Relaxed structures from a DFT study of NH2 adsorbed on GaN(0001), with NH2 on three in four of the top Ga atoms and NH3 on the rest

They can include metastable forms and reference structures, such as a clean host or a free molecule. Learned potentials proposed many of the starting structures, and made any amorphous part.

A slab (Ga48H38N61, net moment 1 μB), relaxed in r2SCAN+rVV10 with the first 57 atoms held:
147
Lattice="11.0056 0 0 -5.5028 9.5311 0 0 0 29" pbc="T T F"
H 1.828 0.011 5
H -0.904 1.588 5
H 1.828 3.165 5
H 7.331 3.188 5
H 4.598 4.766 5
H 7.33 6.342 5
H 1.827 6.365 5
H -0.904 7.942 5
H 1.828 9.52 5
N 7.339 0.003 6.02
N 4.586 1.588 5.954
N 10.085 1.588 6.02
N 1.836 3.18 6.02
N 7.339 3.174 6.02
N -0.917 4.766 5.954
N 4.582 4.766 6.02
N -3.667 6.357 6.02
N 1.836 6.351 6.02
N -0.921 7.942 6.02
N 4.586 7.943 5.954
N -3.667 9.528 6.02
Ga 3.708 0.068 6.603
Ga 0.917 1.588 6.64
Ga 6.341 1.589 6.604
Ga 3.708 3.109 6.603
Ga -1.795 3.245 6.604
Ga 0.839 4.766 6.603
Ga 6.42 4.766 6.64
Ga -1.795 6.286 6.603
Ga 3.708 6.422 6.603
Ga 0.917 7.943 6.64
Ga 6.342 7.943 6.603
Ga 3.708 9.463 6.604
N 3.668 0 8.56
N 9.171 0 8.56
N 0.917 1.589 8.56
N 6.42 1.589 8.56
N -1.834 3.177 8.56
N 3.668 3.177 8.56
N 0.917 4.766 8.56
N 6.42 4.766 8.56
N -1.834 6.354 8.56
N 3.668 6.354 8.56
N -4.586 7.943 8.56
N 0.917 7.943 8.56
Ga 1.834 0 9.198
Ga 7.337 0 9.198
Ga -0.917 1.589 9.198
Ga 4.586 1.589 9.198
Ga 1.834 3.177 9.198
Ga 7.337 3.177 9.198
Ga -0.917 4.766 9.198
Ga 4.586 4.766 9.198
Ga -3.668 6.354 9.198
Ga 1.834 6.354 9.198
Ga -0.917 7.943 9.198
Ga 4.586 7.943 9.198
N -0.911 1.588 11.147
N 7.336 3.181 11.148
N 1.827 9.527 11.149
N 1.837 0.002 11.155
N 4.584 1.585 11.162
N 1.832 3.171 11.153
N -0.917 4.769 11.156
N 4.588 4.767 11.16
N 1.834 6.361 11.153
N 7.335 6.354 11.157
N -0.914 7.941 11.157
N 4.587 7.948 11.161
Ga 9.161 0.011 11.775
Ga 0.917 1.584 11.8
Ga 6.425 1.59 11.78
Ga 3.663 3.174 11.773
Ga 9.172 3.172 11.772
Ga 0.923 4.766 11.775
Ga 6.426 4.764 11.787
Ga -1.836 6.357 11.788
Ga 3.666 6.36 11.774
Ga -4.581 7.949 11.787
Ga 0.915 7.944 11.805
Ga -1.834 9.522 11.795
N 9.151 0.018 13.727
N 6.429 1.594 13.733
N 9.169 3.17 13.721
N 0.928 4.764 13.726
N 3.672 6.359 13.748
N 0.916 1.58 13.752
N 3.663 3.176 13.752
N 6.421 4.763 13.752
N -1.845 6.349 13.757
N 0.915 7.939 13.761
N -4.584 7.952 13.756
N -1.827 9.518 13.761
Ga 4.596 1.585 14.303
Ga -0.911 4.752 14.286
Ga 4.584 4.754 14.294
Ga 4.579 7.973 14.284
Ga 1.845 0.011 14.414
Ga 7.323 0 14.398
Ga -0.917 1.592 14.384
Ga 1.816 3.17 14.394
Ga 7.347 3.175 14.388
Ga 1.825 6.353 14.392
Ga 7.328 6.358 14.383
Ga -0.911 7.923 14.421
N 1.965 0.14 16.326
N 7.157 0.069 16.318
N 10.071 1.473 16.308
N 4.632 1.556 16.301
N 1.743 3.179 16.313
N 7.461 3.269 16.307
N -0.855 4.665 16.287
N 4.556 5.189 16.317
N 1.955 6.309 16.325
N 7.068 6.366 16.31
N -0.851 7.688 16.327
N 4.471 8.178 16.299
H 3.729 5.809 16.423
H 5.451 5.76 16.383
H 4.476 9.22 16.48
H 5.478 1.008 16.559
H 3.768 1.099 16.615
H 1.845 2.2 16.593
H -0.02 4.115 16.557
H -1.716 4.199 16.611
H 1.745 5.357 16.624
H 3.595 7.77 16.637
H -0.109 1.918 16.698
H 9.3 2.027 16.674
H 7.22 2.379 16.736
H 2.585 3.601 16.688
H 6.765 3.911 16.662
H -0.771 5.619 16.653
H 1.15 6.827 16.679
H -3.779 7.295 16.69
H -1.756 7.455 16.722
H 1.604 8.669 16.718
H 7.977 0.482 16.753
H 4.677 2.481 16.752
H 7.665 5.735 16.836
H 5.242 7.748 16.803
H -2.926 8.995 16.766
H 1.1 0.165 16.855
H -0.492 8.468 16.865
N 4.573 4.292 17.476
H 3.763 4.539 18.046
H 5.371 4.574 18.051

A slab (Ga48H38N61, net moment 1 μB), relaxed in r2SCAN+rVV10 with the first 57 atoms held:
147
Lattice="11.0056 0 0 -5.5028 9.5311 0 0 0 29" pbc="T T F"
H 1.828 0.011 5
H -0.904 1.588 5
H 1.828 3.165 5
H 7.331 3.188 5
H 4.598 4.766 5
H 7.33 6.342 5
H 1.827 6.365 5
H -0.904 7.942 5
H 1.828 9.52 5
N 7.339 0.003 6.02
N 4.586 1.588 5.954
N 10.085 1.588 6.02
N 1.836 3.18 6.02
N 7.339 3.174 6.02
N -0.917 4.766 5.954
N 4.582 4.766 6.02
N -3.667 6.357 6.02
N 1.836 6.351 6.02
N -0.921 7.942 6.02
N 4.586 7.943 5.954
N -3.667 9.528 6.02
Ga 3.708 0.068 6.603
Ga 0.917 1.588 6.64
Ga 6.341 1.589 6.604
Ga 3.708 3.109 6.603
Ga -1.795 3.245 6.604
Ga 0.839 4.766 6.603
Ga 6.42 4.766 6.64
Ga -1.795 6.286 6.603
Ga 3.708 6.422 6.603
Ga 0.917 7.943 6.64
Ga 6.342 7.943 6.603
Ga 3.708 9.463 6.604
N 3.668 0 8.56
N 9.171 0 8.56
N 0.917 1.589 8.56
N 6.42 1.589 8.56
N -1.834 3.177 8.56
N 3.668 3.177 8.56
N 0.917 4.766 8.56
N 6.42 4.766 8.56
N -1.834 6.354 8.56
N 3.668 6.354 8.56
N -4.586 7.943 8.56
N 0.917 7.943 8.56
Ga 1.834 0 9.198
Ga 7.337 0 9.198
Ga -0.917 1.589 9.198
Ga 4.586 1.589 9.198
Ga 1.834 3.177 9.198
Ga 7.337 3.177 9.198
Ga -0.917 4.766 9.198
Ga 4.586 4.766 9.198
Ga -3.668 6.354 9.198
Ga 1.834 6.354 9.198
Ga -0.917 7.943 9.198
Ga 4.586 7.943 9.198
N 1.83 3.171 11.148
N 1.833 6.356 11.146
N 1.834 0.006 11.158
N -0.912 1.587 11.15
N 4.589 1.594 11.162
N 7.339 3.183 11.153
N -0.92 4.765 11.161
N 4.593 4.764 11.15
N 7.333 6.352 11.157
N -0.917 7.944 11.161
N 4.588 7.943 11.157
N 1.831 9.53 11.151
Ga 3.668 0.007 11.778
Ga 9.169 0.004 11.778
Ga 0.914 1.591 11.804
Ga 6.43 1.594 11.785
Ga 3.661 3.186 11.781
Ga 9.172 3.167 11.787
Ga 0.922 4.763 11.776
Ga 6.421 4.763 11.805
Ga 3.668 6.347 11.773
Ga -1.842 6.353 11.778
Ga -4.582 7.945 11.786
Ga 0.923 7.941 11.785
N 9.162 0.003 13.731
N 6.436 1.599 13.748
N -1.827 3.163 13.746
N 3.655 3.19 13.739
N 0.926 4.758 13.725
N 3.661 6.344 13.723
N 0.916 7.938 13.744
N 3.674 0.008 13.759
N 0.912 1.587 13.762
N 6.421 4.763 13.759
N -1.847 6.352 13.762
N -4.585 7.949 13.753
Ga 4.596 1.617 14.288
Ga -0.903 4.757 14.291
Ga -0.915 7.928 14.297
Ga 4.568 7.938 14.285
Ga 1.824 0.003 14.387
Ga 7.335 -0.001 14.387
Ga 10.083 1.578 14.413
Ga 1.83 3.172 14.404
Ga 7.353 3.192 14.411
Ga 4.585 4.771 14.392
Ga 1.834 6.347 14.383
Ga 7.312 6.351 14.413
N 10.011 1.392 16.33
N 4.722 1.817 16.303
N 1.767 3.286 16.323
N 7.525 3.323 16.326
N 4.638 4.647 16.313
N -0.908 4.721 16.289
N 1.905 6.381 16.303
N 7.153 6.438 16.323
N 4.468 7.866 16.29
N -0.939 8.345 16.321
N -3.47 9.521 16.324
N 1.657 9.476 16.314
H -1.834 8.901 16.416
H -0.105 8.962 16.417
H 4.743 2.859 16.481
H 3.615 7.325 16.533
H 5.594 1.384 16.624
H -1.783 4.226 16.556
H -0.065 4.223 16.595
H 5.397 5.247 16.637
H 1.878 5.404 16.603
H 5.304 7.378 16.638
H 1.899 8.531 16.613
H 7.91 0.51 16.712
H 1.992 0.947 16.663
H -0.091 1.146 16.718
H 6.673 3.679 16.748
H 3.806 5.044 16.739
H -0.889 5.65 16.735
H 1.038 6.747 16.685
H -3.364 7.246 16.687
H 4.389 8.818 16.663
H 3.951 1.414 16.829
H 9.699 2.206 16.846
H 7.676 2.422 16.766
H 1.169 2.619 16.794
H 2.642 3.331 16.831
H 7.55 5.624 16.783
H -4.182 9.02 16.848
N -0.876 7.423 17.453
H -1.793 7.447 17.9
H -0.247 7.844 18.138

A slab (Ga48H38N61, net moment 1 μB), relaxed in r2SCAN+rVV10 with the first 57 atoms held:
147
Lattice="11.0056 0 0 -5.5028 9.5311 0 0 0 29" pbc="T T F"
H 1.828 0.011 5
H -0.904 1.588 5
H 1.828 3.165 5
H 7.331 3.188 5
H 4.598 4.766 5
H 7.33 6.342 5
H 1.827 6.365 5
H -0.904 7.942 5
H 1.828 9.52 5
N 7.339 0.003 6.02
N 4.586 1.588 5.954
N 10.085 1.588 6.02
N 1.836 3.18 6.02
N 7.339 3.174 6.02
N -0.917 4.766 5.954
N 4.582 4.766 6.02
N -3.667 6.357 6.02
N 1.836 6.351 6.02
N -0.921 7.942 6.02
N 4.586 7.943 5.954
N -3.667 9.528 6.02
Ga 3.708 0.068 6.603
Ga 0.917 1.588 6.64
Ga 6.341 1.589 6.604
Ga 3.708 3.109 6.603
Ga -1.795 3.245 6.604
Ga 0.839 4.766 6.603
Ga 6.42 4.766 6.64
Ga -1.795 6.286 6.603
Ga 3.708 6.422 6.603
Ga 0.917 7.943 6.64
Ga 6.342 7.943 6.603
Ga 3.708 9.463 6.604
N 3.668 0 8.56
N 9.171 0 8.56
N 0.917 1.589 8.56
N 6.42 1.589 8.56
N -1.834 3.177 8.56
N 3.668 3.177 8.56
N 0.917 4.766 8.56
N 6.42 4.766 8.56
N -1.834 6.354 8.56
N 3.668 6.354 8.56
N -4.586 7.943 8.56
N 0.917 7.943 8.56
Ga 1.834 0 9.198
Ga 7.337 0 9.198
Ga -0.917 1.589 9.198
Ga 4.586 1.589 9.198
Ga 1.834 3.177 9.198
Ga 7.337 3.177 9.198
Ga -0.917 4.766 9.198
Ga 4.586 4.766 9.198
Ga -3.668 6.354 9.198
Ga 1.834 6.354 9.198
Ga -0.917 7.943 9.198
Ga 4.586 7.943 9.198
N 1.837 0.003 11.145
N -0.913 1.586 11.136
N 4.587 1.586 11.146
N 1.832 3.173 11.136
N 7.337 3.182 11.138
N -0.919 4.767 11.146
N 4.592 4.764 11.136
N 1.831 6.361 11.136
N 7.335 6.353 11.144
N -0.916 7.941 11.146
N 4.586 7.944 11.145
N 1.828 9.529 11.138
Ga 9.164 0.005 11.779
Ga 0.916 1.589 11.799
Ga 6.425 1.593 11.788
Ga 3.667 3.18 11.78
Ga 9.171 3.169 11.781
Ga 0.923 4.767 11.775
Ga 6.422 4.765 11.803
Ga 3.666 6.347 11.775
Ga -1.839 6.357 11.793
Ga -4.582 7.945 11.787
Ga 0.916 7.944 11.805
Ga -1.832 9.528 11.795
N 9.158 0.005 13.719
N 0.915 1.589 13.736
N 6.428 1.6 13.729
N 3.665 3.182 13.718
N 9.176 3.162 13.723
N 0.927 4.768 13.713
N 6.423 4.767 13.742
N 3.663 6.343 13.711
N -1.843 6.352 13.748
N 0.914 7.945 13.745
N -4.587 7.951 13.739
N -1.828 9.525 13.752
Ga 4.587 1.599 14.312
Ga -0.907 4.754 14.284
Ga 4.568 7.939 14.28
Ga 1.837 0.014 14.387
Ga 7.327 0.003 14.398
Ga 10.093 1.575 14.397
Ga 1.833 3.181 14.386
Ga 7.348 3.189 14.4
Ga 4.586 4.763 14.392
Ga 1.837 6.355 14.393
Ga 7.32 6.356 14.403
Ga -0.909 7.929 14.413
N 1.922 0.132 16.296
N 7.213 0.082 16.31
N 10.106 1.41 16.311
N 4.721 1.708 16.294
N 1.759 3.171 16.301
N 7.503 3.296 16.312
N -0.844 4.666 16.276
N 4.635 4.674 16.302
N 1.909 6.418 16.305
N 7.122 6.414 16.307
N -0.844 7.743 16.316
N 4.458 7.925 16.272
H 1.865 2.179 16.533
H 4.781 2.718 16.53
H -0.005 4.118 16.542
H 3.567 7.453 16.529
H 5.594 1.217 16.561
H -1.717 4.202 16.585
H 5.42 5.267 16.581
H -0.766 5.616 16.648
H 1.016 6.822 16.598
H 5.25 7.391 16.639
H 4.473 8.908 16.589
H 8.089 0.435 16.687
H -0.041 1.815 16.672
H 9.379 1.998 16.71
H 7.418 2.365 16.714
H 2.607 3.59 16.676
H 6.693 3.784 16.685
H 3.83 5.143 16.708
H 1.881 5.478 16.69
H -3.628 7.317 16.688
H -1.742 7.495 16.715
H 1.648 8.674 16.691
H -2.831 9.115 16.7
H 3.945 1.321 16.834
H 7.623 5.7 16.824
H -0.488 8.54 16.832
H -4.435 9.474 16.805
N 2.836 1.134 18.715
H 2.205 1.942 18.68
H 2.256 0.406 19.145
